Relaxed structures: SrSn0.5Ti0.5O3/SrSn0.25Ti0.75O3 on SrSn0.5Ti0.5O3(001)

Each layer is strained to the substrate's lattice, and an alloy is one ordered cell. In a superlattice, the layers' middles were held while the interfaces relaxed.

Bulk SrSn0.25Ti0.75O3, strained in its (001) plane, started from a⁻a⁻c⁻ tilts (SrSn0.25Ti0.75O3), relaxed in r2SCAN:
{"group": "P-1", "cell": {"a": 5.623, "b": 5.623, "c": 7.85, "alpha": 90.02, "beta": 90.19, "gamma": 90.0}, "sites": [["O", "2i", 0.001, 0.9664, 0.257], ["O", "2i", 0.2267, 0.2853, 0.0165], ["O", "2i", 0.2466, 0.7462, 0.5148], ["O", "2i", 0.2538, 0.2464, 0.485], ["O", "2i", 0.2852, 0.7732, 0.9835], ["O", "2i", 0.498, 0.4698, 0.7482], ["Sn", "1a", 0, 0, 0], ["Sr", "2i", 0.0048, 0.4996, 0.7437], ["Sr", "2i", 0.496, 0.999, 0.2563], ["Ti", "1b", 0, 0, 0.5], ["Ti", "1e", 0.5, 0.5, 0], ["Ti", "1h", 0.5, 0.5, 0.5]]}

A superlattice of the two layers (72 O, 9 Sn, 24 Sr and 15 Ti atoms), relaxed in r2SCAN:
120
Lattice="5.623 0 0 0 5.623 0 -0.024 -0.0761 47.4087" pbc="T T T"
Ti 2.822 2.815 0.022
O 4.059 1.313 0.193
O 4.305 4.064 0.193
O 0.227 0.001 2.017
Sr 0.001 2.774 2.014
O 2.602 2.817 1.978
Sr 2.816 5.581 2.015
O 4.224 1.4 3.791
O 4.21 4.208 3.79
Ti 2.807 2.794 3.93
Ti 0.002 5.605 3.917
O 1.417 1.385 4.059
O 1.399 4.192 4.059
Sr 2.814 0.011 5.838
Sr 5.619 2.817 5.837
O 5.419 5.592 5.829
O 2.997 2.78 5.871
O 1.284 1.569 7.708
O 1.599 4.314 7.712
Ti 2.813 2.784 7.847
Sn 0.002 5.595 7.847
O 4.028 1.254 7.982
O 4.342 3.999 7.986
O 2.636 2.785 9.823
Sr 0.008 2.753 9.858
O 0.199 5.597 9.864
Sr 2.813 5.56 9.858
O 4.237 1.382 11.649
O 4.202 4.191 11.647
Ti 2.814 2.77 11.771
Ti 0.003 5.582 11.771
O 1.426 1.349 11.894
O 1.392 4.158 11.892
Sr 2.815 -0.02 13.684
Sr -0.003 2.787 13.683
O 2.992 2.755 13.718
O 5.429 5.566 13.677
O 1.284 1.544 15.556
O 1.601 4.288 15.559
Ti 2.813 2.757 15.693
Sn 0.003 5.568 15.699
O 4.027 1.226 15.833
O 4.344 3.97 15.836
Sr 0.007 2.725 17.711
O 2.63 2.763 17.676
Sr 2.814 5.531 17.71
O 0.207 5.573 17.718
O 4.227 1.351 19.491
O 4.209 4.155 19.49
Ti 2.827 2.748 19.617
Ti 0.009 5.56 19.634
O 1.416 1.331 19.758
O 1.401 4.143 19.759
Sr 0.002 2.768 21.538
O 5.401 5.539 21.535
Sr 2.811 5.584 21.538
O 3.021 2.725 21.574
O 1.316 1.483 23.362
O 1.571 4.235 23.363
Ti 2.805 2.728 23.532
Sn 0.007 5.539 23.566
O 4.062 1.232 23.719
O 4.315 3.978 23.72
Sr 5.609 2.661 25.539
O 2.55 2.759 25.495
Sr 2.829 5.47 25.535
O 0.266 5.573 25.591
O 4.137 1.182 27.334
O 4.362 4.057 27.332
Sn 2.81 2.733 27.53
Ti -0.004 5.545 27.539
O 1.259 1.407 27.736
O 1.482 4.281 27.733
Sr 2.79 -0.008 29.523
Sr 0.013 2.804 29.522
O 5.343 5.52 29.479
O 3.083 2.709 29.568
O 1.331 1.462 31.309
O 1.534 4.212 31.307
Ti 2.805 2.735 31.514
Sn -0.006 5.547 31.514
O 4.076 1.258 31.721
O 4.28 4.008 31.719
O 0.27 -0.05 33.546
Sr 5.598 2.668 33.501
O 2.524 2.761 33.455
Sr 2.819 5.48 33.5
O 4.138 1.197 35.283
O 4.341 4.07 35.281
Sn 2.801 2.735 35.488
Ti -0.011 5.547 35.488
O 1.26 1.401 35.694
O 1.464 4.274 35.692
O 5.331 5.521 37.429
Sr 2.783 -0.009 37.475
O 3.078 2.71 37.52
Sr 0.003 2.803 37.474
O 1.322 1.462 39.258
O 1.526 4.212 39.256
Ti 2.797 2.735 39.463
Sn -0.015 5.547 39.46
O 4.068 1.258 39.668
O 4.272 4.008 39.666
O 2.518 2.761 41.404
Sr 2.811 5.478 41.449
O 0.26 -0.05 41.493
Sr 5.59 2.666 41.45
O 4.123 1.19 43.236
O 4.341 4.063 43.233
Sn 2.792 2.736 43.44
Ti -0.017 5.547 43.43
O 1.243 1.409 43.639
O 1.463 4.284 43.636
Sr 2.774 -0.004 45.432
Sr -0.007 2.806 45.428
O 5.333 5.521 45.375
O 3.054 2.711 45.472
O 1.289 1.488 47.242
O 1.537 4.233 47.243
Sn 5.595 -0.072 47.398
